Relaxed structures from a DFT study of Lu in place of Al at the 180° domain wall on (10-10) in wurtzite AlN

They can include metastable forms and reference structures, such as a clean host or a free molecule. Learned potentials proposed many of the starting structures, and made any amorphous part.

The defect with the wall at one place (Al107LuN108), relaxed in r2SCAN+rVV10:
216
Lattice="9.9454 0 0 0 9.3111 0 -0.0006 1.5534 24.2525" pbc="T T T"
N 2.712 2.242 0.945
N 7.684 2.242 0.949
N 2.712 5.346 0.949
N 2.712 8.45 0.945
N 7.683 8.449 0.949
Al 4.631 2.242 0.951
Al 9.603 2.241 0.957
Al 4.632 5.345 0.955
N 7.681 5.346 0.957
Al 9.6 5.346 0.97
Al 4.631 8.45 0.952
Al 9.603 8.45 0.957
N 0.242 0.69 1.821
Al 2.129 0.69 1.806
N 5.214 0.69 1.817
Al 7.101 0.69 1.808
N 0.243 3.791 1.824
Al 2.129 3.793 1.807
N 5.214 3.792 1.819
Al 7.1 3.792 1.81
N 0.243 6.9 1.824
Al 2.129 6.898 1.807
N 5.213 6.899 1.819
Al 7.1 6.899 1.811
N 2.721 0.691 3.603
Al 4.617 0.691 3.611
N 7.693 0.691 3.605
Al 9.589 0.691 3.612
N 2.721 3.793 3.604
Al 4.616 3.793 3.612
N 7.693 3.793 3.607
Al 9.589 3.792 3.615
N 2.721 6.898 3.605
Al 4.616 6.898 3.612
N 7.693 6.898 3.607
Al 9.589 6.899 3.615
N 0.235 2.241 4.499
Al 2.13 2.242 4.49
N 5.207 2.242 4.498
Al 7.103 2.241 4.492
N 0.235 5.345 4.496
Al 2.13 5.345 4.489
N 5.207 5.345 4.497
Al 7.103 5.345 4.491
N 0.235 8.451 4.497
Al 2.13 8.45 4.489
N 5.207 8.45 4.497
Al 7.103 8.45 4.491
N 2.729 2.242 6.284
Al 4.615 2.242 6.295
N 7.701 2.242 6.285
Al 9.588 2.242 6.295
N 2.729 5.345 6.282
Al 4.615 5.345 6.294
N 7.701 5.345 6.284
Al 9.588 5.345 6.292
N 2.729 8.451 6.282
Al 4.615 8.451 6.294
N 7.701 8.45 6.284
Al 9.588 8.451 6.292
Al 2.145 0.69 7.148
Al 2.145 3.794 7.148
Al 7.117 3.794 7.149
N 0.229 6.898 7.144
Al 2.148 6.898 7.143
Al 7.116 6.898 7.146
N 0.226 0.69 7.152
N 5.197 0.69 7.155
Al 7.117 0.69 7.15
N 0.226 3.794 7.151
N 5.197 3.794 7.155
N 5.196 6.898 7.152
Al 0.323 0.689 9.026
N 2.243 0.69 9.025
Al 5.296 0.691 9.032
N 7.214 0.69 9.026
Al 0.323 3.795 9.026
N 2.243 3.795 9.025
Al 5.296 3.794 9.032
N 7.214 3.794 9.026
Al 0.324 6.898 9.015
N 2.244 6.898 9.02
Al 5.295 6.898 9.028
N 7.213 6.898 9.021
Al 2.824 2.243 9.886
N 4.712 2.243 9.899
Al 7.797 2.243 9.885
N 9.683 2.243 9.885
Al 2.826 5.348 9.883
N 4.712 5.347 9.896
Al 7.796 5.349 9.882
N 9.684 5.353 9.881
Al 2.826 8.448 9.884
N 4.712 8.449 9.896
Al 7.796 8.447 9.882
N 9.684 8.443 9.881
Al 0.335 2.243 11.675
N 2.231 2.243 11.683
Al 5.312 2.243 11.691
N 7.207 2.243 11.686
Al 5.31 5.349 11.688
Al 0.342 5.36 11.667
N 2.236 5.351 11.681
N 7.203 5.351 11.678
Al 0.342 8.436 11.667
N 2.236 8.445 11.682
Al 5.31 8.447 11.688
N 7.203 8.445 11.678
N 9.693 3.816 12.53
N 9.693 9.98 12.53
Al 2.82 3.796 12.572
N 4.716 3.797 12.576
Al 7.795 3.802 12.567
Al 2.822 6.898 12.582
N 4.72 6.898 12.585
Al 7.792 6.898 12.577
N 9.693 6.898 12.579
Al 2.82 10 12.572
N 4.716 10 12.576
Al 7.795 9.994 12.567
Al 0.334 3.812 14.309
Al 0.334 9.985 14.309
N 2.239 3.791 14.371
Al 5.311 3.81 14.364
N 7.194 3.818 14.356
Al 0.335 6.898 14.374
N 2.23 6.898 14.377
Al 5.31 6.898 14.377
N 7.21 6.898 14.373
N 2.239 10.005 14.371
Al 5.311 9.987 14.364
N 7.194 9.978 14.356
N 9.615 2.243 15.035
Al 7.754 2.243 15.21
Al 2.879 2.243 15.253
N 4.772 2.243 15.258
Al 2.818 5.346 15.274
N 4.714 5.349 15.275
Al 7.796 5.348 15.272
N 9.7 5.339 15.277
N 4.714 8.447 15.275
Al 7.796 8.448 15.272
Al 2.818 8.451 15.274
N 9.7 8.458 15.277
Lu 0.277 2.243 17.06
N 2.423 2.243 17.068
Al 5.328 2.243 17.07
N 7.276 2.243 17.066
N 2.241 5.342 17.073
Al 0.337 5.383 17.086
Al 5.31 5.361 17.065
N 7.194 5.365 17.058
Al 0.338 8.415 17.086
Al 5.31 8.436 17.065
N 7.194 8.432 17.058
N 2.241 8.455 17.073
Al 2.881 3.809 17.98
N 4.774 3.807 17.98
Al 7.756 3.841 18
Al 2.822 6.899 17.975
N 4.715 6.899 17.975
Al 7.802 6.899 17.969
N 9.696 6.899 17.982
Al 2.881 9.988 17.98
N 4.774 9.99 17.98
Al 7.756 9.956 18
N 9.618 3.976 18.09
N 9.618 9.821 18.09
Al 0.333 3.834 19.816
N 2.24 3.8 19.763
Al 5.31 3.798 19.787
N 7.195 3.798 19.795
Al 0.329 6.899 19.782
N 2.231 6.899 19.767
Al 5.31 6.899 19.768
N 7.211 6.899 19.765
Al 0.334 9.963 19.816
N 2.24 9.998 19.763
Al 5.31 9.999 19.787
N 7.195 9.999 19.795
Al 2.822 2.243 20.657
N 4.714 2.243 20.667
Al 7.801 2.243 20.665
N 9.701 2.243 20.666
Al 2.826 5.352 20.663
N 4.719 5.352 20.669
Al 7.802 5.352 20.673
N 9.694 5.369 20.713
Al 2.826 8.446 20.664
N 4.719 8.445 20.669
Al 7.802 8.445 20.673
N 9.694 8.429 20.713
Al 0.339 2.243 22.471
N 2.226 2.243 22.452
Al 5.313 2.243 22.465
N 7.201 2.243 22.458
N 2.23 5.348 22.459
Al 5.312 5.349 22.468
Al 0.343 5.355 22.493
N 7.198 5.351 22.463
Al 0.343 8.443 22.493
N 2.23 8.45 22.459
Al 5.312 8.448 22.468
N 7.198 8.447 22.464
Al 2.812 3.794 23.32
N 4.731 3.795 23.326
Al 7.783 3.796 23.325
N 9.704 3.794 23.334
Al 2.814 6.899 23.326
N 4.731 6.899 23.332
Al 7.785 6.899 23.333
Al 2.812 10.004 23.32
N 4.731 10.003 23.326
Al 7.783 10.002 23.325
N 9.704 10.004 23.335
N 9.705 6.899 23.356

The defect with the wall at one place (Al107LuN108), relaxed in r2SCAN+rVV10:
216
Lattice="9.9454 0 0 0 9.3111 0 -0.0006 1.5534 24.2525" pbc="T T T"
N 2.728 2.241 0.929
Al 4.645 2.241 0.937
N 7.696 2.241 0.929
Al 9.616 2.241 0.924
N 2.726 5.345 0.935
Al 4.644 5.345 0.941
N 7.697 5.344 0.934
Al 9.618 5.343 0.935
N 2.726 8.449 0.934
Al 4.644 8.449 0.94
N 7.698 8.449 0.933
Al 9.618 8.45 0.934
N 0.256 0.696 1.789
Al 2.144 0.692 1.79
N 5.228 0.691 1.804
Al 7.114 0.691 1.792
N 0.257 3.786 1.789
Al 2.144 3.79 1.79
N 5.228 3.792 1.804
Al 7.114 3.791 1.792
N 0.257 6.897 1.793
Al 2.143 6.897 1.794
N 5.228 6.897 1.807
Al 7.116 6.897 1.794
N 2.737 0.695 3.586
Al 4.63 0.692 3.596
N 7.704 0.694 3.59
Al 9.598 0.703 3.575
N 2.737 3.788 3.586
Al 4.63 3.79 3.596
N 7.704 3.788 3.59
Al 9.598 3.779 3.575
N 2.733 6.897 3.594
Al 4.628 6.897 3.6
N 7.709 6.897 3.592
Al 9.605 6.897 3.583
N 0.247 5.323 4.439
N 0.247 8.47 4.439
N 0.247 2.241 4.487
Al 2.148 2.241 4.485
N 5.22 2.241 4.494
Al 7.118 2.241 4.49
Al 2.145 5.337 4.475
N 5.224 5.343 4.484
Al 7.12 5.343 4.48
Al 2.145 8.457 4.475
N 5.224 8.451 4.484
Al 7.12 8.45 4.48
Al 9.606 5.328 6.218
Al 9.606 8.466 6.218
N 2.73 2.241 6.281
Al 4.63 2.241 6.285
N 7.71 2.241 6.285
Al 9.605 2.241 6.282
N 2.746 5.321 6.264
Al 4.629 5.33 6.272
N 7.701 5.348 6.28
N 7.701 8.445 6.28
N 2.746 8.473 6.264
Al 4.629 8.464 6.272
N 0.325 6.897 6.943
Al 2.186 6.897 7.119
N 0.239 0.682 7.185
Al 2.144 0.691 7.181
N 5.226 0.692 7.183
Al 7.122 0.689 7.182
N 0.239 3.801 7.185
Al 2.144 3.792 7.181
N 5.226 3.791 7.183
Al 7.122 3.794 7.182
N 5.167 6.897 7.167
Al 7.061 6.897 7.162
N 2.746 0.708 8.966
Al 4.629 0.704 8.973
N 7.699 0.685 8.982
Al 9.602 0.725 8.994
N 2.746 3.775 8.966
Al 4.629 3.779 8.973
N 7.699 3.798 8.982
Al 9.602 3.758 8.994
N 2.664 6.897 8.974
Al 4.611 6.897 8.978
N 7.517 6.897 8.976
Lu 9.663 6.897 8.967
N 0.244 2.242 9.89
Al 2.138 2.242 9.878
N 5.225 2.242 9.883
Al 7.118 2.242 9.883
Al 2.184 5.299 9.908
N 5.166 5.334 9.888
Al 7.059 5.331 9.888
Al 2.184 8.495 9.908
N 5.166 8.461 9.888
Al 7.059 8.463 9.888
N 0.321 5.164 9.998
N 0.321 8.63 9.998
N 2.729 2.242 11.674
Al 4.63 2.242 11.676
N 7.709 2.242 11.675
Al 9.611 2.242 11.691
N 2.744 5.342 11.703
Al 4.629 5.342 11.695
N 7.699 5.341 11.671
Al 9.606 5.307 11.724
N 2.744 8.452 11.703
Al 4.629 8.453 11.695
N 7.699 8.454 11.671
Al 9.606 8.488 11.724
N 0.245 3.772 12.622
Al 2.138 3.788 12.581
N 5.221 3.788 12.578
Al 7.114 3.789 12.572
N 0.239 6.897 12.575
Al 2.138 6.897 12.573
N 5.225 6.897 12.575
Al 7.118 6.897 12.565
N 0.245 10.022 12.621
Al 2.138 10.006 12.581
N 5.221 10.006 12.578
Al 7.114 10.006 12.572
N 2.742 3.79 14.372
Al 4.628 3.792 14.376
N 7.709 3.793 14.367
Al 9.597 3.786 14.401
N 2.738 6.897 14.367
Al 4.627 6.897 14.373
N 7.713 6.897 14.36
Al 9.6 6.897 14.38
N 2.742 10.005 14.372
Al 4.628 10.003 14.376
N 7.709 10.002 14.367
Al 9.597 10.009 14.401
Al 2.155 2.242 15.242
N 5.209 2.242 15.24
Al 7.125 2.242 15.234
N 0.236 5.347 15.243
Al 2.156 5.345 15.233
N 5.209 5.346 15.235
Al 7.127 5.347 15.229
N 0.236 8.448 15.243
N 5.209 8.449 15.234
Al 7.127 8.448 15.229
Al 2.156 8.45 15.233
N 0.235 2.242 15.264
Al 0.34 2.242 17.131
N 2.259 2.242 17.117
Al 5.308 2.242 17.116
N 7.228 2.242 17.11
Al 0.337 5.347 17.118
N 2.256 5.346 17.11
Al 5.309 5.346 17.112
N 7.228 5.346 17.106
Al 0.337 8.449 17.118
N 2.256 8.45 17.11
Al 5.309 8.449 17.112
N 7.228 8.449 17.105
Al 2.84 3.795 17.971
N 4.726 3.795 17.98
Al 7.811 3.795 17.968
N 9.697 3.796 17.984
Al 2.839 6.898 17.968
N 4.726 6.898 17.978
Al 7.811 6.898 17.967
N 9.697 6.898 17.981
Al 2.84 10 17.971
N 4.726 10 17.98
Al 7.811 10.001 17.968
N 9.697 9.999 17.984
Al 0.351 3.795 19.775
N 2.246 3.795 19.768
Al 5.324 3.795 19.773
N 7.219 3.795 19.765
Al 0.351 6.898 19.773
N 2.246 6.898 19.766
Al 5.323 6.898 19.772
N 7.218 6.898 19.764
Al 0.351 10 19.775
N 2.246 10.001 19.768
Al 5.324 10.001 19.773
N 7.219 10.001 19.765
Al 7.81 2.242 20.65
Al 7.809 5.347 20.65
Al 2.837 2.242 20.651
N 4.732 2.242 20.657
N 9.705 2.242 20.657
Al 2.837 5.347 20.652
N 4.732 5.347 20.658
N 9.705 5.348 20.658
Al 2.837 8.449 20.653
N 4.732 8.449 20.659
Al 7.809 8.449 20.651
N 9.705 8.449 20.66
N 2.239 2.242 22.445
N 7.21 2.241 22.442
N 2.239 5.347 22.445
N 7.21 5.348 22.443
N 2.239 8.45 22.446
N 7.211 8.45 22.445
Al 0.352 2.242 22.453
Al 5.324 2.242 22.454
Al 0.352 5.347 22.453
Al 5.324 5.347 22.455
Al 0.352 8.45 22.456
Al 5.324 8.45 22.456
Al 2.824 3.794 23.307
N 4.744 3.794 23.313
Al 7.792 3.794 23.304
N 9.711 3.794 23.305
Al 2.823 6.898 23.311
N 4.742 6.898 23.316
Al 7.794 6.898 23.309
N 9.713 6.898 23.312
Al 2.823 10.002 23.31
N 4.742 10.002 23.316
Al 7.794 10.002 23.308
N 9.713 10.002 23.312

The defect with the wall at one place (Al107LuN108), relaxed in r2SCAN+rVV10:
216
Lattice="9.9454 0 0 0 9.3111 0 -0.0006 1.5534 24.2525" pbc="T T T"
N 2.714 2.242 0.935
Al 4.633 2.242 0.94
N 7.686 2.241 0.936
Al 9.605 2.241 0.939
N 2.714 5.347 0.935
Al 4.633 5.347 0.941
N 7.686 5.347 0.936
Al 9.606 5.347 0.939
N 2.714 8.45 0.937
Al 4.633 8.45 0.942
N 7.686 8.45 0.938
Al 9.606 8.449 0.942
N 0.245 0.691 1.804
Al 2.131 0.691 1.795
N 5.217 0.691 1.806
Al 7.104 0.69 1.796
N 0.245 3.794 1.797
Al 2.131 3.794 1.792
N 5.217 3.794 1.803
Al 7.103 3.794 1.792
N 0.245 6.898 1.804
Al 2.131 6.898 1.795
N 5.217 6.898 1.807
Al 7.104 6.898 1.797
N 2.724 0.691 3.593
Al 4.62 0.691 3.6
N 7.697 0.691 3.594
Al 9.593 0.692 3.597
N 2.726 3.794 3.588
Al 4.62 3.794 3.596
N 7.696 3.794 3.589
Al 9.591 3.794 3.586
N 2.724 6.897 3.593
Al 4.62 6.898 3.6
N 7.697 6.898 3.595
Al 9.593 6.897 3.597
N 0.238 2.249 4.472
Al 2.134 2.245 4.476
N 5.211 2.244 4.484
Al 7.105 2.244 4.476
N 0.238 5.34 4.472
Al 2.134 5.343 4.476
N 5.211 5.344 4.484
Al 7.105 5.344 4.476
N 0.236 8.45 4.479
Al 2.131 8.45 4.476
N 5.213 8.45 4.485
Al 7.109 8.45 4.482
Al 4.619 2.248 6.281
N 7.702 2.246 6.27
N 2.735 2.251 6.27
Al 9.59 2.252 6.264
N 2.735 5.338 6.27
Al 4.619 5.34 6.281
N 7.702 5.343 6.27
Al 9.59 5.337 6.264
N 2.735 8.45 6.267
Al 4.619 8.45 6.279
N 7.704 8.45 6.282
Al 9.595 8.45 6.28
N 0.248 0.709 7.097
Al 2.161 0.694 7.127
N 5.191 0.693 7.14
Al 7.112 0.697 7.136
N 0.223 3.795 7.148
Al 2.144 3.795 7.144
Al 7.122 3.795 7.146
N 0.248 6.879 7.097
Al 2.16 6.895 7.127
N 5.191 6.896 7.14
Al 7.112 6.892 7.136
N 5.202 3.794 7.152
Al 0.313 0.711 8.958
N 2.243 0.688 9.015
Al 5.29 0.707 9.018
N 7.191 0.717 9.012
Al 0.316 3.795 9.028
N 2.233 3.795 9.026
Al 5.295 3.795 9.031
N 7.218 3.795 9.024
Al 0.313 6.879 8.958
N 2.243 6.902 9.015
Al 5.29 6.883 9.018
N 7.191 6.872 9.012
N 9.598 8.45 9.643
Al 7.75 8.45 9.824
Al 2.815 2.242 9.89
N 4.701 2.247 9.902
Al 7.793 2.245 9.894
N 9.688 2.235 9.904
Al 2.814 5.348 9.89
N 4.701 5.342 9.902
Al 7.793 5.345 9.894
N 9.688 5.355 9.904
Al 2.873 8.45 9.867
N 4.756 8.45 9.885
N 2.237 2.238 11.697
Al 0.337 2.277 11.715
Al 5.308 2.257 11.694
N 7.189 2.261 11.685
Al 0.336 5.311 11.715
Al 5.308 5.333 11.694
N 7.189 5.328 11.685
N 2.237 5.351 11.697
Lu 0.27 8.449 11.676
N 2.414 8.45 11.691
Al 5.326 8.45 11.697
N 7.272 8.45 11.689
Al 2.816 3.795 12.598
N 4.71 3.795 12.6
Al 7.795 3.795 12.595
N 9.691 3.794 12.606
Al 2.873 6.886 12.602
N 4.768 6.887 12.603
Al 7.751 6.853 12.624
Al 2.873 10.015 12.602
N 4.768 10.013 12.603
Al 7.751 10.048 12.624
N 9.616 0.869 12.712
N 9.615 6.719 12.713
Al 0.327 3.795 14.406
N 2.226 3.795 14.391
Al 5.307 3.795 14.392
N 7.207 3.795 14.391
Al 0.332 6.861 14.439
N 2.237 6.894 14.387
Al 5.307 6.895 14.41
N 7.191 6.896 14.419
Al 0.332 10.04 14.438
N 2.237 10.007 14.387
Al 5.307 10.005 14.409
N 7.191 10.005 14.419
Al 2.819 2.248 15.293
N 4.715 2.248 15.293
Al 7.795 2.248 15.302
N 9.69 2.264 15.335
Al 2.819 5.342 15.293
N 4.714 5.341 15.293
Al 7.795 5.342 15.302
N 9.69 5.326 15.336
Al 2.815 8.45 15.287
N 4.711 8.45 15.291
Al 7.794 8.45 15.294
N 9.697 8.45 15.291
N 2.234 2.245 17.087
Al 5.306 2.245 17.085
N 7.202 2.246 17.09
Al 0.336 2.252 17.109
Al 0.336 5.338 17.109
N 2.234 5.346 17.087
Al 5.306 5.345 17.085
N 7.201 5.344 17.09
Al 0.333 8.45 17.089
N 2.23 8.451 17.08
Al 5.307 8.451 17.082
N 7.206 8.451 17.085
Al 2.824 3.795 17.982
N 4.718 3.795 17.981
Al 7.793 3.795 17.986
N 9.69 3.795 18.003
Al 2.822 6.9 17.976
N 4.718 6.899 17.976
Al 7.793 6.898 17.979
N 9.691 6.9 17.984
Al 2.822 10.002 17.976
N 4.718 10.002 17.976
Al 7.793 10.003 17.978
N 9.691 10.001 17.983
Al 0.335 3.795 19.785
N 2.234 3.795 19.772
Al 5.307 3.795 19.772
N 7.204 3.795 19.775
Al 0.334 6.9 19.774
N 2.233 6.899 19.767
Al 5.307 6.899 19.768
N 7.205 6.899 19.769
Al 0.334 10.002 19.773
N 2.233 10.002 19.767
Al 5.307 10.002 19.768
N 7.205 10.003 19.769
Al 2.826 2.242 20.657
N 4.719 2.242 20.661
Al 7.798 2.243 20.658
N 9.692 2.241 20.667
Al 2.826 5.348 20.657
N 4.719 5.348 20.661
Al 7.798 5.348 20.658
N 9.692 5.35 20.667
Al 2.825 8.451 20.655
N 4.72 8.451 20.66
Al 7.797 8.451 20.656
N 9.692 8.451 20.664
N 2.227 2.243 22.448
N 7.198 2.243 22.449
N 2.227 5.348 22.448
N 7.198 5.348 22.45
N 2.227 8.451 22.447
N 7.199 8.451 22.448
Al 0.34 2.242 22.461
Al 5.312 2.243 22.457
Al 0.339 5.348 22.461
Al 5.312 5.348 22.457
Al 0.339 8.451 22.459
Al 5.312 8.451 22.456
Al 2.811 3.795 23.312
N 4.73 3.795 23.317
Al 7.783 3.795 23.312
N 9.702 3.795 23.317
Al 2.811 6.9 23.312
N 4.73 6.9 23.317
Al 7.783 6.9 23.312
N 9.702 6.901 23.318
Al 2.811 10.002 23.313
N 4.73 10.003 23.318
Al 7.783 10.003 23.314
N 9.702 10.002 23.32

The defect with the wall at one place (Al107LuN108), relaxed in r2SCAN+rVV10:
216
Lattice="9.9454 0 0 0 9.3111 0 -0.0006 1.5534 24.2525" pbc="T T T"
N 2.716 2.241 0.935
Al 4.634 2.241 0.941
N 7.687 2.241 0.936
Al 9.606 2.241 0.937
N 2.715 5.347 0.935
Al 4.634 5.346 0.941
N 7.687 5.347 0.936
Al 9.606 5.347 0.938
N 2.715 8.449 0.937
Al 4.634 8.449 0.942
N 7.687 8.449 0.938
Al 9.607 8.449 0.941
N 0.247 0.691 1.801
Al 2.134 0.69 1.796
N 5.219 0.69 1.807
Al 7.106 0.69 1.797
N 0.248 3.794 1.794
Al 2.134 3.794 1.792
N 5.219 3.794 1.805
Al 7.104 3.794 1.794
N 0.247 6.897 1.802
Al 2.134 6.897 1.796
N 5.219 6.897 1.807
Al 7.106 6.898 1.798
N 2.728 0.691 3.592
Al 4.622 0.69 3.6
N 7.7 0.691 3.594
Al 9.595 0.692 3.593
N 2.73 3.794 3.587
Al 4.622 3.794 3.597
N 7.698 3.794 3.589
Al 9.593 3.794 3.58
N 2.728 6.897 3.592
Al 4.622 6.898 3.6
N 7.7 6.897 3.594
Al 9.595 6.896 3.593
Al 2.142 2.245 4.479
N 5.215 2.243 4.487
Al 7.111 2.244 4.482
N 0.243 2.25 4.467
N 0.243 5.338 4.467
Al 2.142 5.343 4.479
N 5.215 5.345 4.487
Al 7.111 5.344 4.482
N 0.244 8.45 4.472
Al 2.141 8.45 4.481
N 5.216 8.45 4.488
Al 7.115 8.45 4.485
N 2.735 2.249 6.27
Al 4.63 2.244 6.28
N 7.7 2.247 6.274
Al 9.598 2.258 6.252
N 2.735 5.34 6.271
Al 4.63 5.344 6.28
N 7.7 5.341 6.274
Al 9.598 5.33 6.252
N 2.731 8.45 6.274
Al 4.629 8.45 6.28
N 7.708 8.45 6.279
Al 9.608 8.45 6.263
N 0.249 0.716 7.113
N 0.249 6.872 7.113
Al 2.143 0.697 7.153
N 5.221 0.69 7.172
Al 7.113 0.693 7.161
N 0.241 3.794 7.172
Al 2.139 3.794 7.166
N 5.216 3.794 7.178
Al 7.111 3.794 7.171
Al 2.143 6.891 7.153
N 5.221 6.899 7.172
Al 7.113 6.895 7.161
N 2.757 0.704 8.944
Al 9.604 0.718 8.893
N 2.757 6.885 8.944
Al 9.604 6.871 8.893
Al 4.638 0.693 8.972
N 7.713 0.7 8.958
N 2.729 3.794 8.964
Al 4.617 3.794 8.972
N 7.711 3.794 8.968
Al 9.599 3.794 8.975
Al 4.638 6.895 8.972
N 7.713 6.888 8.958
N 0.288 8.45 9.584
N 0.234 2.234 9.843
Al 2.158 2.237 9.834
N 5.199 2.246 9.839
Al 7.119 2.247 9.84
N 5.199 5.343 9.839
Al 7.119 5.342 9.84
N 0.234 5.355 9.843
Al 2.158 5.351 9.834
Al 2.181 8.45 9.781
N 5.236 8.45 9.849
Al 7.145 8.45 9.822
N 2.253 2.242 11.715
Al 0.331 2.283 11.737
Al 5.282 2.254 11.72
N 7.186 2.263 11.717
Al 0.331 5.306 11.737
N 2.253 5.347 11.715
Al 5.282 5.335 11.72
N 7.186 5.326 11.717
Lu 0.118 8.45 11.69
N 2.326 8.45 11.665
Al 5.318 8.45 11.726
N 7.323 8.45 11.726
Al 2.819 3.795 12.594
N 4.7 3.795 12.604
Al 7.798 3.795 12.591
N 9.683 3.795 12.606
Al 7.747 6.83 12.644
Al 2.84 6.904 12.576
N 4.739 6.899 12.601
Al 2.84 9.997 12.576
N 4.739 10.002 12.601
Al 7.747 10.071 12.644
N 9.602 0.9 12.733
N 9.602 6.689 12.733
Al 0.32 3.795 14.41
N 2.218 3.795 14.389
Al 5.305 3.795 14.397
N 7.204 3.795 14.394
Al 0.33 6.857 14.447
N 2.231 6.897 14.382
Al 5.289 6.896 14.413
N 7.174 6.894 14.428
Al 0.33 10.043 14.447
N 2.231 10.004 14.382
Al 5.289 10.004 14.413
N 7.174 10.007 14.428
Al 2.81 2.247 15.288
N 4.706 2.249 15.293
Al 7.787 2.249 15.308
N 9.683 2.265 15.343
Al 2.81 5.342 15.288
N 4.706 5.34 15.293
Al 7.787 5.34 15.308
N 9.683 5.324 15.343
Al 2.804 8.45 15.285
N 4.699 8.45 15.294
Al 7.782 8.45 15.297
N 9.686 8.45 15.289
N 2.228 2.244 17.085
Al 5.298 2.245 17.086
N 7.194 2.247 17.095
Al 0.331 2.252 17.113
Al 0.331 5.338 17.113
N 2.228 5.346 17.085
Al 5.298 5.345 17.086
N 7.194 5.343 17.095
Al 0.325 8.45 17.089
N 2.222 8.45 17.079
Al 5.3 8.45 17.084
N 7.199 8.45 17.089
Al 2.818 3.795 17.98
N 4.712 3.795 17.981
Al 7.787 3.795 17.989
N 9.684 3.795 18.008
Al 2.816 6.9 17.975
N 4.712 6.899 17.977
Al 7.787 6.898 17.981
N 9.685 6.9 17.985
Al 2.816 10.001 17.975
N 4.712 10.002 17.976
Al 7.787 10.004 17.981
N 9.685 10.001 17.985
Al 0.332 3.795 19.787
N 2.23 3.795 19.772
Al 5.302 3.795 19.772
N 7.199 3.795 19.777
Al 0.33 6.9 19.774
N 2.229 6.899 19.767
Al 5.303 6.899 19.769
N 7.2 6.899 19.771
Al 0.33 10.001 19.774
N 2.229 10.002 19.767
Al 5.303 10.002 19.769
N 7.2 10.003 19.771
Al 2.822 2.242 20.656
N 4.716 2.242 20.662
Al 7.794 2.242 20.66
N 9.689 2.24 20.668
Al 2.822 5.348 20.656
N 4.716 5.348 20.662
Al 7.794 5.348 20.66
N 9.689 5.35 20.668
Al 2.822 8.451 20.655
N 4.716 8.451 20.66
Al 7.794 8.451 20.657
N 9.688 8.451 20.665
N 2.225 2.243 22.449
N 2.225 5.348 22.449
N 2.225 8.451 22.448
N 7.197 8.451 22.449
Al 0.338 2.242 22.461
Al 5.31 2.243 22.458
N 7.196 2.242 22.451
Al 0.338 5.348 22.461
Al 5.31 5.348 22.457
N 7.197 5.348 22.451
Al 0.338 8.451 22.459
Al 5.31 8.451 22.457
Al 2.811 3.795 23.312
N 4.729 3.795 23.317
Al 7.782 3.795 23.313
N 9.701 3.795 23.316
Al 2.811 6.9 23.312
N 4.73 6.9 23.317
Al 7.782 6.9 23.313
N 9.701 6.9 23.317
Al 2.811 10.002 23.313
N 4.729 10.002 23.318
Al 7.782 10.002 23.315
N 9.701 10.002 23.319
